Relaxed structures from a DFT study of these cases:
- MoOF4 adsorbed on a full inhibitor layer of acetylacetone (enol) (bound by Hacac → C5H7O2* + ½ H2; 3.4 per nm²) on bare TiN(100)
- the reaction MoOF4 → MoOF3* + F* at a full inhibitor layer of acetylacetone (enol) (bound by Hacac → C5H7O2* + ½ H2; 3.4 per nm²) on bare TiN(100)
- the reaction [C5H7O2]* + MoOF4 → F* + [C5H7O2]MoOF3* at a full inhibitor layer of acetylacetone (enol) (bound by Hacac → C5H7O2* + ½ H2; 3.4 per nm²) on bare TiN(100)
- MoOF4 adsorbed on a full inhibitor layer of acetylacetone (enol) (bound by Hacac → C5H7O2* + ½ H2; 3.4 per nm²), less one molecule per cell, on bare TiN(100)
- the reaction MoOF4 → MoOF3* + F* at a full inhibitor layer of acetylacetone (enol) (bound by Hacac → C5H7O2* + ½ H2; 3.4 per nm²), less one molecule per cell, on bare TiN(100)

They can include metastable forms and reference structures, such as a clean host or a free molecule. Learned potentials proposed many of the starting structures, and made any amorphous part.

A slab (C30H42N80O12Ti80), relaxed in r2SCAN+rVV10 with the first 80 atoms held:
244
Lattice="13.3585 0 0 0 13.3585 0 0 0 25" pbc="T T F"
N 0 0 6
N 6.679 0 6
Ti 4.676 0.668 6
Ti 11.355 0.668 6
N 2.672 1.336 6
N 9.351 1.336 6
Ti 0.668 2.004 6
Ti 7.347 2.004 6
N 5.343 2.672 6
N 12.023 2.672 6
Ti 3.34 3.34 6
Ti 10.019 3.34 6
N 1.336 4.008 6
N 8.015 4.008 6
Ti 6.011 4.676 6
Ti 12.691 4.676 6
N 4.008 5.343 6
N 10.687 5.343 6
Ti 2.004 6.011 6
Ti 8.683 6.011 6
N 0 6.679 6
N 6.679 6.679 6
Ti 4.676 7.347 6
Ti 11.355 7.347 6
N 2.672 8.015 6
N 9.351 8.015 6
Ti 0.668 8.683 6
Ti 7.347 8.683 6
N 5.343 9.351 6
N 12.023 9.351 6
Ti 3.34 10.019 6
Ti 10.019 10.019 6
N 1.336 10.687 6
N 8.015 10.687 6
Ti 6.011 11.355 6
Ti 12.691 11.355 6
N 4.008 12.023 6
N 10.687 12.023 6
Ti 2.004 12.691 6
Ti 8.683 12.691 6
Ti 0 0 8.112
Ti 6.679 0 8.112
N 4.676 0.668 8.112
N 11.355 0.668 8.112
Ti 2.672 1.336 8.112
Ti 9.351 1.336 8.112
N 0.668 2.004 8.112
N 7.347 2.004 8.112
Ti 5.343 2.672 8.112
Ti 12.023 2.672 8.112
N 3.34 3.34 8.112
N 10.019 3.34 8.112
Ti 1.336 4.008 8.112
Ti 8.015 4.008 8.112
N 6.011 4.676 8.112
N 12.691 4.676 8.112
Ti 4.008 5.343 8.112
Ti 10.687 5.343 8.112
N 2.004 6.011 8.112
N 8.683 6.011 8.112
Ti 0 6.679 8.112
Ti 6.679 6.679 8.112
N 4.676 7.347 8.112
N 11.355 7.347 8.112
Ti 2.672 8.015 8.112
Ti 9.351 8.015 8.112
N 0.668 8.683 8.112
N 7.347 8.683 8.112
Ti 5.343 9.351 8.112
Ti 12.023 9.351 8.112
N 3.34 10.019 8.112
N 10.019 10.019 8.112
Ti 1.336 10.687 8.112
Ti 8.015 10.687 8.112
N 6.011 11.355 8.112
N 12.691 11.355 8.112
Ti 4.008 12.023 8.112
Ti 10.687 12.023 8.112
N 2.004 12.691 8.112
N 8.683 12.691 8.112
N -0.001 0.002 10.241
N 6.678 0.002 10.241
Ti 4.64 0.658 10.221
Ti 11.32 0.658 10.221
Ti 0.701 2.005 10.229
Ti 7.38 2.004 10.229
N 5.343 2.671 10.236
N 12.023 2.671 10.236
Ti 3.309 3.335 10.232
Ti 9.988 3.335 10.232
Ti 6.045 4.686 10.216
Ti 12.724 4.686 10.216
N 4.009 5.341 10.241
N 10.688 5.34 10.241
Ti 1.982 6.022 10.225
Ti 8.661 6.021 10.225
Ti 4.672 7.352 10.231
Ti 11.351 7.352 10.231
Ti 0.696 8.669 10.223
Ti 7.376 8.668 10.223
N 5.344 9.351 10.241
N 12.024 9.351 10.241
Ti 3.314 10.036 10.224
Ti 9.993 10.036 10.224
Ti 6.017 11.349 10.232
Ti 12.697 11.349 10.232
Ti 2.027 12.683 10.229
Ti 8.706 12.683 10.229
N 2.673 1.333 10.269
N 9.352 1.333 10.269
N 1.336 4.011 10.26
N 8.015 4.011 10.259
N 6.672 6.685 10.258
N 13.351 6.685 10.257
N 2.679 8.016 10.261
N 9.358 8.015 10.261
N 1.331 10.687 10.263
N 8.01 10.687 10.263
N 4.015 12.018 10.26
N 10.695 12.017 10.26
Ti 5.339 2.673 12.207
Ti 12.018 2.673 12.207
Ti 4.006 5.352 12.22
Ti 10.685 5.351 12.221
Ti 5.345 9.35 12.22
Ti 12.024 9.35 12.221
Ti 0.001 13.35 12.217
Ti 6.68 13.35 12.217
N 4.701 0.675 12.325
N 11.38 0.674 12.325
N 0.654 1.998 12.342
N 7.333 1.997 12.341
N 5.985 4.671 12.305
N 12.664 4.672 12.306
N 2.019 6.008 12.304
N 8.698 6.007 12.304
N 4.673 7.345 12.327
N 11.352 7.345 12.327
N 0.656 8.687 12.292
N 7.335 8.686 12.293
N 3.354 10.011 12.298
N 10.033 10.01 12.298
N 6.015 11.353 12.325
N 12.695 11.353 12.325
N 1.991 12.695 12.308
N 8.67 12.694 12.307
Ti 2.675 1.331 12.429
Ti 9.354 1.331 12.429
N 3.357 3.352 12.362
N 10.036 3.352 12.362
Ti 1.343 4.002 12.39
Ti 8.022 4.001 12.389
Ti 0.008 6.672 12.396
Ti 6.688 6.672 12.396
Ti 2.679 8.019 12.422
Ti 9.358 8.019 12.423
Ti 1.338 10.681 12.428
Ti 8.017 10.68 12.428
Ti 4.005 12.026 12.408
Ti 10.684 12.025 12.408
O 2.809 1.249 14.42
O 9.487 1.247 14.42
O 1.067 4.178 14.375
O 7.747 4.175 14.373
O 6.583 6.77 14.391
O 13.263 6.774 14.391
O 2.614 8.041 14.371
O 9.293 8.04 14.372
O 1.341 10.646 14.378
O 8.02 10.646 14.378
O 4.049 11.999 14.369
O 10.728 11.997 14.369
H 5.6 2.186 14.852
H 12.278 2.192 14.853
H 0.613 1.86 15.203
H 7.295 1.856 15.202
C 0.11 3.945 15.178
C 6.79 3.941 15.177
C 6.458 2.503 15.462
C 13.136 2.507 15.464
C 6.086 6.316 15.466
C 12.764 6.32 15.465
C 3.347 1.262 15.573
C 10.027 1.261 15.572
C 2.277 8.087 15.594
C 8.956 8.086 15.595
C 1.421 10.455 15.631
C 8.101 10.455 15.63
C 4.258 12.279 15.585
C 10.938 12.279 15.585
H 3.358 3.392 15.727
H 10.027 3.39 15.721
C 6.045 4.951 15.802
C 12.723 4.956 15.801
H 3.226 6.204 15.947
H 9.901 6.201 15.946
H 4.845 7.991 15.918
H 11.526 7.997 15.917
H 5.467 10.553 15.943
H 12.147 10.553 15.946
H 0.381 12.282 16.041
H 7.062 12.283 16.04
C 4.031 0.185 16.154
C 10.712 0.185 16.153
C 1.781 9.237 16.228
C 8.461 9.237 16.228
C 3.179 2.528 16.372
C 9.855 2.528 16.369
H 1.529 6.235 16.365
H 8.205 6.238 16.371
C 2.449 6.823 16.392
C 9.127 6.823 16.393
C 5.569 7.346 16.422
C 12.246 7.35 16.422
H 6.149 2.349 16.497
H 12.827 2.353 16.498
C 4.698 11.137 16.453
C 11.379 11.138 16.455
C 1.133 11.644 16.506
C 7.813 11.644 16.506
H 5.428 4.666 16.646
H 12.104 4.671 16.645
H 3.845 10.468 16.599
H 10.526 10.469 16.602
H 2.039 12.247 16.606
H 8.719 12.245 16.608
H 2.147 2.612 16.722
H 8.825 2.607 16.723
H 6.407 7.988 16.705
H 13.085 7.989 16.708
H 4.343 0.313 17.183
H 11.025 0.314 17.182
H 3.838 2.558 17.238
H 10.519 2.564 17.232
H 5.125 6.91 17.315
H 11.799 6.913 17.312
H 1.689 9.188 17.307
H 8.369 9.188 17.307
H 2.684 7.031 17.437
H 9.367 7.031 17.437
H 5.06 11.464 17.426
H 11.741 11.467 17.427
H 0.81 11.349 17.504
H 7.487 11.349 17.503

A slab (C25F4H35MoN80O11Ti80), relaxed in r2SCAN+rVV10 with the first 80 atoms held:
236
Lattice="13.3585 0 0 0 13.3585 0 0 0 25" pbc="T T F"
N 0 0 6
N 6.679 0 6
Ti 4.676 0.668 6
Ti 11.355 0.668 6
N 2.672 1.336 6
N 9.351 1.336 6
Ti 0.668 2.004 6
Ti 7.347 2.004 6
N 5.343 2.672 6
N 12.023 2.672 6
Ti 3.34 3.34 6
Ti 10.019 3.34 6
N 1.336 4.008 6
N 8.015 4.008 6
Ti 6.011 4.676 6
Ti 12.691 4.676 6
N 4.008 5.343 6
N 10.687 5.343 6
Ti 2.004 6.011 6
Ti 8.683 6.011 6
N 0 6.679 6
N 6.679 6.679 6
Ti 4.676 7.347 6
Ti 11.355 7.347 6
N 2.672 8.015 6
N 9.351 8.015 6
Ti 0.668 8.683 6
Ti 7.347 8.683 6
N 5.343 9.351 6
N 12.023 9.351 6
Ti 3.34 10.019 6
Ti 10.019 10.019 6
N 1.336 10.687 6
N 8.015 10.687 6
Ti 6.011 11.355 6
Ti 12.691 11.355 6
N 4.008 12.023 6
N 10.687 12.023 6
Ti 2.004 12.691 6
Ti 8.683 12.691 6
Ti 0 0 8.112
Ti 6.679 0 8.112
N 4.676 0.668 8.112
N 11.355 0.668 8.112
Ti 2.672 1.336 8.112
Ti 9.351 1.336 8.112
N 0.668 2.004 8.112
N 7.347 2.004 8.112
Ti 5.343 2.672 8.112
Ti 12.023 2.672 8.112
N 3.34 3.34 8.112
N 10.019 3.34 8.112
Ti 1.336 4.008 8.112
Ti 8.015 4.008 8.112
N 6.011 4.676 8.112
N 12.691 4.676 8.112
Ti 4.008 5.343 8.112
Ti 10.687 5.343 8.112
N 2.004 6.011 8.112
N 8.683 6.011 8.112
Ti 0 6.679 8.112
Ti 6.679 6.679 8.112
N 4.676 7.347 8.112
N 11.355 7.347 8.112
Ti 2.672 8.015 8.112
Ti 9.351 8.015 8.112
N 0.668 8.683 8.112
N 7.347 8.683 8.112
Ti 5.343 9.351 8.112
Ti 12.023 9.351 8.112
N 3.34 10.019 8.112
N 10.019 10.019 8.112
Ti 1.336 10.687 8.112
Ti 8.015 10.687 8.112
N 6.011 11.355 8.112
N 12.691 11.355 8.112
Ti 4.008 12.023 8.112
Ti 10.687 12.023 8.112
N 2.004 12.691 8.112
N 8.683 12.691 8.112
N 0 0.001 10.237
Ti 4.638 0.655 10.22
Ti 11.321 0.663 10.215
Ti 0.701 2.003 10.226
Ti 7.382 2.006 10.217
N 5.342 2.672 10.234
N 12.021 2.672 10.232
Ti 3.305 3.331 10.23
Ti 9.985 3.336 10.226
Ti 6.048 4.692 10.221
Ti 12.726 4.683 10.212
N 4.008 5.344 10.242
N 10.688 5.339 10.243
Ti 1.982 6.02 10.223
Ti 8.665 6.029 10.229
Ti 11.357 7.348 10.224
Ti 4.677 7.374 10.237
Ti 0.7 8.667 10.222
N 12.028 9.352 10.237
Ti 3.33 10.032 10.228
Ti 9.987 10.036 10.2
N 8.01 10.69 10.234
Ti 6.014 11.324 10.225
Ti 12.695 11.352 10.228
Ti 2.025 12.681 10.223
Ti 8.705 12.678 10.22
N 6.675 13.356 10.241
N 2.672 1.332 10.267
N 9.351 1.331 10.267
N 1.335 4.009 10.261
N 8.016 4.013 10.261
N 6.672 6.684 10.264
N 13.353 6.684 10.262
N 2.678 8.014 10.265
N 9.356 8.018 10.269
Ti 7.373 8.665 10.329
N 5.348 9.347 10.282
N 1.335 10.685 10.263
N 4.015 12.017 10.265
N 10.696 12.023 10.253
Ti 6.68 -0.001 12.207
Ti 5.333 2.669 12.205
Ti 12.014 2.671 12.202
Ti 3.995 5.341 12.218
Ti 10.685 5.343 12.223
Ti 12.047 9.359 12.214
N 10.045 10.051 12.21
Ti 13.354 13.347 12.212
N 4.698 0.677 12.327
N 11.38 0.676 12.313
N 0.648 1.993 12.326
N 7.33 1.993 12.322
N 10.033 3.352 12.349
N 5.976 4.659 12.295
N 12.663 4.668 12.294
N 2.011 5.999 12.316
N 8.712 6.001 12.308
N 4.657 7.331 12.306
N 11.372 7.338 12.309
N 0.65 8.679 12.295
N 3.352 10.013 12.316
N 6.018 11.368 12.295
N 12.69 11.355 12.327
N 1.988 12.695 12.301
N 8.663 12.689 12.309
Ti 2.669 1.333 12.431
Ti 9.36 1.335 12.433
N 3.349 3.35 12.363
Ti 1.333 3.998 12.395
Ti 8.022 3.991 12.397
Ti 6.692 6.646 12.419
Ti 0.002 6.669 12.414
Ti 2.656 8.002 12.436
N 7.364 8.664 12.358
Ti 5.269 9.367 12.392
Ti 1.348 10.688 12.426
Ti 4.005 12.045 12.432
Ti 10.691 12.025 12.421
Ti 9.401 8.037 12.485
Ti 8.029 10.706 12.531
O 7.671 4.12 14.344
F 9.856 8.653 14.329
F 5.677 9.225 14.327
O 7.982 10.467 14.325
O 2.739 1.258 14.414
O 9.469 1.294 14.393
O 1.003 4.085 14.381
O 13.213 6.704 14.406
O 2.574 8.04 14.378
O 1.342 10.635 14.354
O 10.635 12.011 14.357
O 4.048 12.064 14.368
O 6.364 6.779 14.455
Mo 7.74 8.56 14.456
H 5.462 2.164 14.74
H 12.093 2.1 14.775
H 0.446 1.738 15.08
H 7.147 1.771 15.098
C 13.337 3.838 15.097
C 6.702 3.876 15.128
F 8.587 6.962 15.216
C 6.329 2.438 15.362
C 12.981 2.393 15.357
C 12.57 6.203 15.384
C 3.194 1.246 15.604
C 9.724 1.154 15.635
C 5.983 6.242 15.57
C 2.195 8.079 15.589
C 1.272 10.414 15.605
C 10.42 12.101 15.606
C 4.293 12.343 15.583
C 12.527 4.826 15.665
H 3.121 3.369 15.8
C 5.965 4.864 15.792
H 10.876 7.43 15.76
H 9.678 3.28 15.886
H 3.091 6.166 15.924
H 6.052 11.177 15.907
H 11.294 10.191 15.974
H 13.173 11.92 15.982
C 3.889 0.183 16.191
C 1.643 9.211 16.212
C 10.095 13.312 16.241
C 11.813 7.149 16.255
H 4.907 7.951 16.252
H 4.564 10.368 16.306
H 12.694 2.236 16.399
H 6.001 2.264 16.387
C 2.956 2.488 16.422
H 11.816 4.508 16.418
H 1.406 6.276 16.414
C 2.355 6.818 16.393
H 12.402 8.059 16.381
F 7.782 9.009 16.384
H 9.59 10.32 16.385
C 10.549 10.853 16.415
C 5.07 11.334 16.366
C 0.744 11.553 16.427
H 1.466 12.375 16.393
C 9.56 2.382 16.493
H 5.369 4.531 16.633
C 5.552 7.166 16.65
H 1.914 2.528 16.748
H 8.555 2.411 16.923
H 6.447 7.673 17.03
H 4.178 0.314 17.226
H 11.571 6.715 17.224
H 10.266 2.383 17.324
H 3.59 2.52 17.308
H 1.463 9.131 17.276
H 10.121 13.31 17.323
H 2.642 7.032 17.422
H 5.192 11.627 17.407
H 5.065 6.628 17.46
H 10.792 11.068 17.455
H 0.569 11.276 17.465

A slab (C25F4H35MoN80O11Ti80), relaxed in r2SCAN+rVV10 with the first 80 atoms held:
236
Lattice="13.3585 0 0 0 13.3585 0 0 0 25" pbc="T T F"
N 0 0 6
N 6.679 0 6
Ti 4.676 0.668 6
Ti 11.355 0.668 6
N 2.672 1.336 6
N 9.351 1.336 6
Ti 0.668 2.004 6
Ti 7.347 2.004 6
N 5.343 2.672 6
N 12.023 2.672 6
Ti 3.34 3.34 6
Ti 10.019 3.34 6
N 1.336 4.008 6
N 8.015 4.008 6
Ti 6.011 4.676 6
Ti 12.691 4.676 6
N 4.008 5.343 6
N 10.687 5.343 6
Ti 2.004 6.011 6
Ti 8.683 6.011 6
N 0 6.679 6
N 6.679 6.679 6
Ti 4.676 7.347 6
Ti 11.355 7.347 6
N 2.672 8.015 6
N 9.351 8.015 6
Ti 0.668 8.683 6
Ti 7.347 8.683 6
N 5.343 9.351 6
N 12.023 9.351 6
Ti 3.34 10.019 6
Ti 10.019 10.019 6
N 1.336 10.687 6
N 8.015 10.687 6
Ti 6.011 11.355 6
Ti 12.691 11.355 6
N 4.008 12.023 6
N 10.687 12.023 6
Ti 2.004 12.691 6
Ti 8.683 12.691 6
Ti 0 0 8.112
Ti 6.679 0 8.112
N 4.676 0.668 8.112
N 11.355 0.668 8.112
Ti 2.672 1.336 8.112
Ti 9.351 1.336 8.112
N 0.668 2.004 8.112
N 7.347 2.004 8.112
Ti 5.343 2.672 8.112
Ti 12.023 2.672 8.112
N 3.34 3.34 8.112
N 10.019 3.34 8.112
Ti 1.336 4.008 8.112
Ti 8.015 4.008 8.112
N 6.011 4.676 8.112
N 12.691 4.676 8.112
Ti 4.008 5.343 8.112
Ti 10.687 5.343 8.112
N 2.004 6.011 8.112
N 8.683 6.011 8.112
Ti 0 6.679 8.112
Ti 6.679 6.679 8.112
N 4.676 7.347 8.112
N 11.355 7.347 8.112
Ti 2.672 8.015 8.112
Ti 9.351 8.015 8.112
N 0.668 8.683 8.112
N 7.347 8.683 8.112
Ti 5.343 9.351 8.112
Ti 12.023 9.351 8.112
N 3.34 10.019 8.112
N 10.019 10.019 8.112
Ti 1.336 10.687 8.112
Ti 8.015 10.687 8.112
N 6.011 11.355 8.112
N 12.691 11.355 8.112
Ti 4.008 12.023 8.112
Ti 10.687 12.023 8.112
N 2.004 12.691 8.112
N 8.683 12.691 8.112
N 0 0.001 10.236
Ti 4.638 0.655 10.219
Ti 11.321 0.662 10.214
Ti 0.701 2.003 10.225
Ti 7.382 2.006 10.217
N 5.342 2.672 10.234
N 12.021 2.671 10.231
Ti 3.306 3.331 10.229
Ti 9.985 3.335 10.226
Ti 6.048 4.691 10.221
Ti 12.726 4.683 10.211
N 4.008 5.344 10.243
N 10.688 5.339 10.242
Ti 1.982 6.02 10.225
Ti 8.664 6.029 10.229
Ti 11.357 7.349 10.223
Ti 4.675 7.375 10.238
Ti 0.701 8.668 10.224
N 12.029 9.352 10.237
Ti 3.33 10.031 10.227
Ti 9.987 10.036 10.2
N 8.01 10.69 10.234
Ti 6.014 11.324 10.225
Ti 12.695 11.351 10.228
Ti 2.027 12.682 10.222
Ti 8.705 12.677 10.219
N 6.676 13.356 10.241
N 2.672 1.332 10.266
N 9.351 1.33 10.267
N 1.335 4.009 10.26
N 8.015 4.013 10.261
N 6.671 6.683 10.262
N 13.353 6.684 10.262
N 2.677 8.014 10.268
N 9.356 8.018 10.269
Ti 7.374 8.664 10.326
N 5.348 9.347 10.281
N 1.335 10.685 10.262
N 4.016 12.017 10.264
N 10.696 12.023 10.253
Ti 6.68 -0.001 12.207
Ti 5.334 2.669 12.205
Ti 12.013 2.67 12.202
Ti 3.994 5.341 12.219
Ti 10.685 5.342 12.222
Ti 12.049 9.358 12.215
N 10.045 10.05 12.21
Ti 13.354 13.347 12.212
N 4.699 0.677 12.326
N 11.38 0.675 12.313
N 0.648 1.991 12.324
N 7.331 1.993 12.322
N 10.033 3.351 12.349
N 5.976 4.659 12.295
N 12.663 4.667 12.292
N 2.01 5.999 12.321
N 8.712 6 12.309
N 4.655 7.332 12.308
N 11.371 7.337 12.307
N 0.649 8.68 12.301
N 3.353 10.013 12.317
N 6.019 11.367 12.295
N 12.69 11.355 12.328
N 1.989 12.697 12.297
N 8.664 12.687 12.309
Ti 2.67 1.332 12.431
Ti 9.36 1.336 12.433
N 3.349 3.349 12.362
Ti 1.332 3.995 12.394
Ti 8.022 3.991 12.397
Ti 6.693 6.645 12.417
Ti 0.001 6.665 12.409
Ti 2.654 8.004 12.443
N 7.364 8.663 12.358
Ti 5.268 9.367 12.39
Ti 1.351 10.691 12.421
Ti 4.006 12.046 12.431
Ti 10.69 12.025 12.422
Ti 9.401 8.037 12.484
Ti 8.03 10.705 12.531
O 7.666 4.121 14.345
F 9.857 8.643 14.329
F 5.679 9.226 14.326
O 7.985 10.467 14.325
O 2.742 1.258 14.413
O 9.467 1.295 14.393
O 1 4.065 14.379
O 13.198 6.686 14.404
O 6.364 6.78 14.448
O 2.554 8.057 14.393
O 1.348 10.672 14.351
O 10.634 12.011 14.358
O 4.048 12.064 14.365
Mo 7.74 8.562 14.455
H 5.449 2.164 14.736
H 12.095 2.068 14.767
H 0.448 1.717 15.079
H 7.136 1.772 15.09
C 13.328 3.815 15.089
C 6.692 3.877 15.122
F 8.578 6.965 15.229
C 6.319 2.439 15.355
C 12.979 2.368 15.351
C 12.551 6.177 15.375
C 3.189 1.24 15.606
C 9.715 1.152 15.636
C 12.509 4.797 15.648
H 2.114 5.936 15.644
C 5.97 6.243 15.558
C 2.056 8.064 15.563
C 1.215 10.429 15.592
C 10.412 12.1 15.606
C 4.276 12.332 15.586
H 3.145 3.363 15.807
C 5.949 4.866 15.78
H 10.777 7.266 15.814
H 9.653 3.277 15.89
H 6.015 11.142 15.926
H 13.154 11.977 15.946
H 11.287 10.191 15.973
C 3.872 0.172 16.196
C 11.775 7.108 16.245
H 4.847 7.924 16.231
C 1.5 9.195 16.182
C 10.083 13.309 16.241
C 2.119 6.777 16.337
H 12.276 8.076 16.271
H 4.511 10.352 16.305
H 12.69 2.212 16.393
H 5.992 2.264 16.381
C 2.954 2.483 16.424
H 11.789 4.476 16.391
F 7.772 9.018 16.384
H 9.582 10.317 16.381
C 10.54 10.851 16.414
C 5.03 11.311 16.374
C 0.695 11.571 16.416
H 1.446 12.367 16.421
C 9.546 2.378 16.497
H 5.346 4.533 16.617
C 5.529 7.171 16.63
H 1.907 2.54 16.73
H 8.543 2.397 16.931
H 3.034 6.742 16.93
H 1.277 6.689 17.024
H 6.412 7.72 16.981
H 4.152 0.296 17.234
H 1.237 9.086 17.227
H 10.256 2.383 17.324
H 3.573 2.503 17.32
H 11.649 6.713 17.253
H 10.104 13.304 17.324
H 0.474 11.281 17.442
H 5.145 11.597 17.418
H 5.088 6.632 17.466
H 10.779 11.065 17.455

A slab (C25F4H35MoN80O11Ti80), relaxed in r2SCAN+rVV10 with the first 80 atoms held:
236
Lattice="13.3585 0 0 0 13.3585 0 0 0 25" pbc="T T F"
N 0 0 6
N 6.679 0 6
Ti 4.676 0.668 6
Ti 11.355 0.668 6
N 2.672 1.336 6
N 9.351 1.336 6
Ti 0.668 2.004 6
Ti 7.347 2.004 6
N 5.343 2.672 6
N 12.023 2.672 6
Ti 3.34 3.34 6
Ti 10.019 3.34 6
N 1.336 4.008 6
N 8.015 4.008 6
Ti 6.011 4.676 6
Ti 12.691 4.676 6
N 4.008 5.343 6
N 10.687 5.343 6
Ti 2.004 6.011 6
Ti 8.683 6.011 6
N 0 6.679 6
N 6.679 6.679 6
Ti 4.676 7.347 6
Ti 11.355 7.347 6
N 2.672 8.015 6
N 9.351 8.015 6
Ti 0.668 8.683 6
Ti 7.347 8.683 6
N 5.343 9.351 6
N 12.023 9.351 6
Ti 3.34 10.019 6
Ti 10.019 10.019 6
N 1.336 10.687 6
N 8.015 10.687 6
Ti 6.011 11.355 6
Ti 12.691 11.355 6
N 4.008 12.023 6
N 10.687 12.023 6
Ti 2.004 12.691 6
Ti 8.683 12.691 6
Ti 0 0 8.112
Ti 6.679 0 8.112
N 4.676 0.668 8.112
N 11.355 0.668 8.112
Ti 2.672 1.336 8.112
Ti 9.351 1.336 8.112
N 0.668 2.004 8.112
N 7.347 2.004 8.112
Ti 5.343 2.672 8.112
Ti 12.023 2.672 8.112
N 3.34 3.34 8.112
N 10.019 3.34 8.112
Ti 1.336 4.008 8.112
Ti 8.015 4.008 8.112
N 6.011 4.676 8.112
N 12.691 4.676 8.112
Ti 4.008 5.343 8.112
Ti 10.687 5.343 8.112
N 2.004 6.011 8.112
N 8.683 6.011 8.112
Ti 0 6.679 8.112
Ti 6.679 6.679 8.112
N 4.676 7.347 8.112
N 11.355 7.347 8.112
Ti 2.672 8.015 8.112
Ti 9.351 8.015 8.112
N 0.668 8.683 8.112
N 7.347 8.683 8.112
Ti 5.343 9.351 8.112
Ti 12.023 9.351 8.112
N 3.34 10.019 8.112
N 10.019 10.019 8.112
Ti 1.336 10.687 8.112
Ti 8.015 10.687 8.112
N 6.011 11.355 8.112
N 12.691 11.355 8.112
Ti 4.008 12.023 8.112
Ti 10.687 12.023 8.112
N 2.004 12.691 8.112
N 8.683 12.691 8.112
N 0 0.004 10.238
N 6.678 -0.001 10.241
Ti 4.638 0.659 10.221
Ti 11.318 0.66 10.216
Ti 0.705 2.007 10.226
Ti 7.386 2.004 10.22
N 5.346 2.671 10.234
N 12.023 2.671 10.235
Ti 3.311 3.332 10.228
Ti 9.999 3.365 10.222
Ti 6.041 4.689 10.22
Ti 12.698 4.693 10.226
N 4.009 5.345 10.244
Ti 1.982 6.014 10.225
Ti 8.688 6.016 10.22
Ti 11.356 7.319 10.225
Ti 4.669 7.37 10.238
Ti 0.698 8.664 10.229
N 12.026 9.344 10.242
Ti 3.323 10.035 10.221
Ti 9.999 10.032 10.203
N 8.013 10.694 10.232
Ti 6.007 11.331 10.22
Ti 12.694 11.355 10.229
Ti 2.024 12.683 10.223
Ti 8.707 12.67 10.222
N 2.672 1.333 10.266
N 9.353 1.337 10.265
N 1.329 4.01 10.262
N 8.013 4.013 10.254
N 10.688 5.34 10.26
N 6.677 6.681 10.268
N 13.354 6.681 10.27
N 2.675 8.013 10.267
N 9.357 8.016 10.255
Ti 7.366 8.675 10.31
N 5.338 9.35 10.263
N 1.331 10.685 10.263
N 4.013 12.02 10.264
N 10.696 12.018 10.258
Ti 5.335 2.667 12.206
Ti 12.016 2.675 12.2
Ti 4.007 5.348 12.221
Ti 12.039 9.355 12.212
Ti 6.685 13.355 12.208
Ti 13.356 13.351 12.214
N 4.701 0.677 12.328
N 11.381 0.674 12.314
N 0.651 1.993 12.331
N 7.335 1.992 12.328
N 10.03 3.337 12.304
N 5.984 4.67 12.314
N 12.666 4.663 12.298
N 2.015 6.001 12.307
N 8.69 6.016 12.28
N 4.674 7.325 12.338
N 11.369 7.348 12.299
N 0.649 8.679 12.304
N 7.314 8.691 12.284
N 3.347 10.016 12.303
N 10.053 10.018 12.273
N 6.013 11.369 12.295
N 12.69 11.355 12.325
N 1.988 12.697 12.303
N 8.673 12.705 12.294
Ti 2.67 1.329 12.429
Ti 9.358 1.33 12.437
N 3.355 3.351 12.357
Ti 1.352 3.988 12.401
Ti 8.023 3.986 12.363
Ti 0.001 6.662 12.434
Ti 6.707 6.655 12.41
Ti 2.652 8.006 12.436
Ti 9.346 8.032 12.426
Ti 5.263 9.371 12.356
Ti 1.344 10.691 12.424
Ti 10.689 12.028 12.421
Ti 4.003 12.05 12.431
Ti 10.676 5.346 12.502
Ti 8.031 10.675 12.453
O 7.767 4.12 14.339
F 10.573 5.308 14.309
Mo 7.651 8.78 14.343
F 5.61 9.246 14.342
O 2.774 1.27 14.415
O 9.498 1.303 14.384
O 1.117 4.074 14.369
O 13.294 6.649 14.409
O 2.591 8.066 14.38
F 9.531 8.061 14.441
O 8.009 10.597 14.356
O 1.34 10.657 14.351
O 10.641 12.026 14.358
O 4.055 12.052 14.376
O 6.818 6.796 14.586
H 5.539 2.2 14.794
H 12.256 2.188 14.877
H 7.226 1.776 15.102
C 6.822 3.886 15.143
H 0.581 1.734 15.174
C 0.197 3.853 15.225
C 6.427 2.456 15.39
C 13.152 2.422 15.473
C 12.788 6.201 15.488
C 9.838 1.211 15.612
C 3.277 1.279 15.586
C 6.225 6.268 15.626
C 2.276 8.142 15.606
C 1.336 10.471 15.609
C 10.475 12.146 15.61
C 4.334 12.355 15.578
H 3.236 3.408 15.74
H 10.063 3.331 15.79
C 6.119 4.897 15.821
H 11.127 7.475 15.772
C 12.888 4.864 15.908
H 3.164 6.225 15.944
H 6.099 11.214 15.921
H 11.379 10.254 16.007
H 13.232 11.966 16.016
C 10.211 0.018 16.235
C 3.971 0.215 16.171
H 5.007 7.929 16.16
C 1.75 9.288 16.226
C 12.027 7.181 16.318
F 7.903 8.851 16.297
H 4.613 10.384 16.315
H 1.534 12.456 16.333
H 6.13 2.29 16.426
C 3.097 2.541 16.388
C 9.77 2.483 16.413
C 2.472 6.906 16.439
H 9.655 10.343 16.354
C 10.6 10.896 16.423
C 5.111 11.354 16.372
C 0.828 11.625 16.425
H 12.857 2.258 16.511
H 12.64 8.075 16.457
H 5.476 4.58 16.633
H 1.521 6.381 16.551
C 5.652 7.191 16.64
H 8.742 2.671 16.732
H 12.249 4.574 16.732
H 2.076 2.601 16.772
H 6.473 7.754 17.091
H 4.297 0.363 17.193
H 3.779 2.582 17.236
H 10.297 0.043 17.314
H 10.391 2.427 17.307
H 11.739 6.773 17.286
H 1.625 9.235 17.301
H 5.109 6.643 17.404
H 2.832 7.152 17.438
H 5.225 11.656 17.412
H 10.804 11.104 17.473
H 0.709 11.374 17.478
